Relaxed structures: P42/nmc HfO2(001) on Fm-3m SrO(100)

5 cells of HfO2(001) on 5 of SrO(100), with [1-20] along [01-3]; the film is strained by +2.1% and +2.1% in the plane and −0.7% along its normal. The learned potential PET-MAD placed the film on the substrate, for up to three pairs of terminations. DFT then relaxed up to 6 Å on each side of the interface, with the rest of the substrate held and the rest of the film rigid, and the same atoms of each slab alone.

The interface (35 Hf, 105 O and 35 Sr atoms), relaxed in r2SCAN+rVV10:
175
Lattice="3.6408 7.2816 0 -7.2816 3.6408 0 0 0 50.4" pbc="T T F"
Sr 0 0 7.491
Sr -3.641 3.641 7.491
Sr 0 3.641 7.491
Sr -3.641 7.282 7.491
Sr 0 7.282 7.491
O -1.821 1.816 7.562
O -5.462 5.457 7.562
O -1.822 5.457 7.562
O 1.819 5.457 7.562
O -1.822 9.098 7.562
O -0.001 0.001 10.043
Sr -1.82 1.822 10.041
O -3.642 3.642 10.043
O -0.001 3.642 10.043
Sr -5.461 5.463 10.041
Sr -1.82 5.463 10.041
Sr 1.821 5.463 10.041
O -3.642 7.283 10.043
O -0.001 7.283 10.043
Sr -1.82 9.104 10.041
Sr 0 0 12.623
O -1.82 1.82 12.623
Sr -3.641 3.641 12.623
Sr 0 3.641 12.623
O -5.461 5.461 12.623
O -1.82 5.461 12.623
O 1.82 5.461 12.623
Sr -3.641 7.282 12.623
Sr 0 7.282 12.623
O -1.82 9.102 12.623
O 0 0 15.197
Sr -1.82 1.82 15.197
O -3.641 3.641 15.197
O 0 3.641 15.197
Sr -5.461 5.461 15.197
Sr -1.82 5.461 15.197
Sr 1.82 5.461 15.197
O -3.641 7.282 15.197
O 0 7.282 15.197
Sr -1.82 9.102 15.197
Sr 0 0 17.772
O -1.82 1.82 17.772
Sr -3.641 3.641 17.772
Sr 0 3.641 17.772
O -5.461 5.461 17.772
O -1.82 5.461 17.772
O 1.82 5.461 17.772
Sr -3.641 7.282 17.772
Sr 0 7.282 17.772
O -1.82 9.102 17.772
Sr 1.818 5.458 20.245
Sr -1.846 1.84 20.35
O -3.641 3.642 20.326
O 0.057 7.245 20.347
O 0.051 3.665 20.418
Sr -5.424 5.454 20.358
Sr -1.83 5.455 20.358
O -3.693 7.322 20.365
O 3.603 7.251 20.42
Sr -1.805 9.1 20.353
O -1.767 5.498 22.745
O -1.834 1.851 22.778
O -5.434 5.424 22.806
O -1.862 9.055 22.754
Sr -7.185 3.711 22.915
Sr -0.086 3.536 22.972
Sr -3.579 7.224 23.013
Sr -0.046 7.344 22.959
Sr -3.632 3.652 23.114
O 1.828 5.536 23.828
O 0.011 2.033 25.412
O -5.07 2.869 25.515
O -2.29 4.612 25.519
O 0.464 7.263 25.455
O -4.152 7.451 25.517
Hf 1.765 5.638 25.783
Hf -6.269 4.24 26.407
Hf -1.093 3.393 26.501
Hf -0.494 8.63 26.515
Hf -3.233 6.15 26.597
O 3.153 6.666 26.909
O 0.427 4.629 27.002
O -2.564 2.291 27.36
O -1.751 7.279 27.391
O -4.698 5.008 27.458
O 0.082 1.793 28.056
O 0.778 7.059 28.116
O -1.986 4.638 28.157
O -4.169 7.369 28.198
O -1.391 9.698 28.195
Hf -0.364 5.693 28.95
Hf 2.395 7.787 29
Hf -3.374 3.409 29.072
Hf -5.561 6.247 29.115
Hf -2.662 8.399 29.118
O 0.56 4.127 29.911
O -3.845 9.927 29.901
O -2.393 1.874 30.021
O -4.602 4.755 30.084
O -1.646 6.898 30.058
O 0.109 1.477 30.665
O -2.191 4.277 30.713
O 0.841 6.548 30.671
O -4.282 7.272 30.707
O -1.441 9.386 30.721
Hf -1.169 2.775 31.668
Hf -6.266 3.503 31.668
Hf 1.744 4.959 31.668
Hf -3.353 5.687 31.668
Hf -0.441 7.872 31.668
O -2.623 1.68 32.683
O 0.29 3.864 32.683
O -4.807 4.592 32.683
O -1.895 6.777 32.683
O -4.079 9.689 32.683
O -0.073 1.316 33.21
O -2.258 4.229 33.21
O 0.655 6.413 33.21
O -4.442 7.141 33.21
O -1.53 9.326 33.21
Hf -3.717 3.137 34.226
Hf -0.805 5.322 34.226
Hf -5.902 6.05 34.226
Hf 2.108 7.506 34.226
Hf -2.989 8.234 34.226
O -2.621 1.684 35.241
O 0.292 3.869 35.241
O -4.805 4.597 35.241
O -1.892 6.782 35.241
O -4.077 9.694 35.241
O -0.073 1.319 35.769
O -2.258 4.232 35.769
O 0.655 6.416 35.769
O -4.442 7.144 35.769
O -1.53 9.329 35.769
Hf -1.169 2.775 36.783
Hf -6.266 3.503 36.783
Hf 1.744 4.959 36.783
Hf -3.353 5.687 36.783
Hf -0.441 7.872 36.783
O -2.616 1.673 37.769
O 0.297 3.857 37.769
O -4.801 4.585 37.769
O -1.888 6.77 37.769
O -4.072 9.682 37.769
O -0.068 1.314 38.404
O -2.253 4.227 38.404
O 0.66 6.412 38.404
O -4.437 7.14 38.404
O -1.525 9.324 38.404
Hf -3.723 3.146 39.374
Hf -0.81 5.331 39.374
Hf -5.907 6.059 39.374
Hf 2.103 7.515 39.374
Hf -2.995 8.243 39.374
O -2.596 1.712 40.314
O 0.316 3.897 40.314
O -4.781 4.625 40.314
O -1.868 6.809 40.314
O -4.053 9.722 40.314
O -0.036 1.357 41.094
O -2.22 4.27 41.094
O 0.692 6.455 41.094
O -4.405 7.183 41.094
O -1.492 9.367 41.094
Hf -1.134 2.811 41.986
Hf -6.231 3.539 41.986
Hf 1.779 4.995 41.986
Hf -3.318 5.723 41.986
Hf -0.405 7.908 41.986
O -2.591 1.723 42.896
O 0.321 3.907 42.896
O -4.776 4.635 42.896
O -1.863 6.82 42.896
O -4.048 9.732 42.896

The strained slab of P42/nmc HfO2(001) alone (35 Hf and 70 O atoms), relaxed in r2SCAN+rVV10:
105
Lattice="3.6408 7.2816 0 -7.2816 3.6408 0 0 0 30.72" pbc="T T F"
O -0.179 2.331 6.649
O -5.277 3.059 6.649
O -2.364 5.244 6.649
O 0.549 7.428 6.649
O -4.548 8.156 6.649
Hf -1.306 3.832 7.517
Hf -6.403 4.56 7.517
Hf 1.607 6.017 7.517
Hf -3.49 6.745 7.517
Hf -0.577 8.929 7.517
O -2.601 2.524 8.364
O 0.312 4.708 8.365
O -4.785 5.437 8.364
O 3.224 6.893 8.365
O -1.873 7.621 8.364
O 0.171 1.855 9.344
O -4.926 2.584 9.344
O -2.014 4.769 9.344
O 0.899 6.953 9.344
O -4.198 7.681 9.344
Hf -3.273 3.449 10.239
Hf -0.361 5.634 10.24
Hf -5.458 6.362 10.239
Hf 2.552 7.818 10.24
Hf -2.545 8.546 10.239
O -2.305 1.933 11.168
O 0.608 4.117 11.168
O -4.489 4.846 11.168
O -1.577 7.03 11.168
O -3.761 9.943 11.168
O 0.135 1.469 11.891
O -2.049 4.382 11.89
O 0.864 6.566 11.89
O -4.234 7.294 11.891
O -1.321 9.479 11.89
Hf -1.125 2.801 12.859
Hf -6.222 3.529 12.859
Hf 1.787 4.985 12.859
Hf -3.31 5.713 12.859
Hf -0.397 7.898 12.859
O -2.579 1.706 13.874
O 0.333 3.89 13.874
O -4.764 4.619 13.874
O -1.851 6.803 13.874
O -4.036 9.716 13.874
O -0.03 1.342 14.401
O -2.214 4.255 14.401
O 0.698 6.439 14.401
O -4.399 7.167 14.401
O -1.486 9.352 14.401
Hf -3.674 3.163 15.417
Hf -0.761 5.348 15.417
Hf -5.858 6.076 15.417
Hf 2.152 7.533 15.417
Hf -2.945 8.261 15.417
O -2.577 1.711 16.432
O 0.336 3.895 16.432
O -4.761 4.623 16.432
O -1.849 6.808 16.432
O -4.033 9.72 16.432
O -0.03 1.346 16.96
O -2.214 4.258 16.96
O 0.698 6.443 16.96
O -4.399 7.171 16.96
O -1.486 9.355 16.96
Hf -1.125 2.801 17.974
Hf -6.222 3.529 17.974
Hf 1.787 4.985 17.974
Hf -3.31 5.713 17.974
Hf -0.397 7.898 17.974
O -2.573 1.699 18.96
O 0.34 3.883 18.96
O -4.757 4.611 18.96
O -1.844 6.796 18.96
O -4.029 9.709 18.96
O -0.025 1.341 19.595
O -2.209 4.253 19.595
O 0.703 6.438 19.595
O -4.394 7.166 19.595
O -1.481 9.35 19.595
Hf -3.679 3.172 20.565
Hf -0.767 5.357 20.565
Hf -5.864 6.085 20.565
Hf 2.146 7.541 20.565
Hf -2.951 8.269 20.565
O -2.553 1.738 21.505
O 0.36 3.923 21.505
O -4.738 4.651 21.505
O -1.825 6.835 21.505
O -4.009 9.748 21.505
O 0.008 1.384 22.285
O -2.177 4.296 22.285
O 0.736 6.481 22.285
O -4.361 7.209 22.285
O -1.449 9.393 22.285
Hf -1.09 2.837 23.177
Hf -6.187 3.565 23.177
Hf 1.823 5.021 23.177
Hf -3.275 5.75 23.177
Hf -0.362 7.934 23.177
O -2.548 1.749 24.087
O 0.365 3.933 24.087
O -4.732 4.661 24.087
O -1.82 6.846 24.087
O -4.004 9.758 24.087
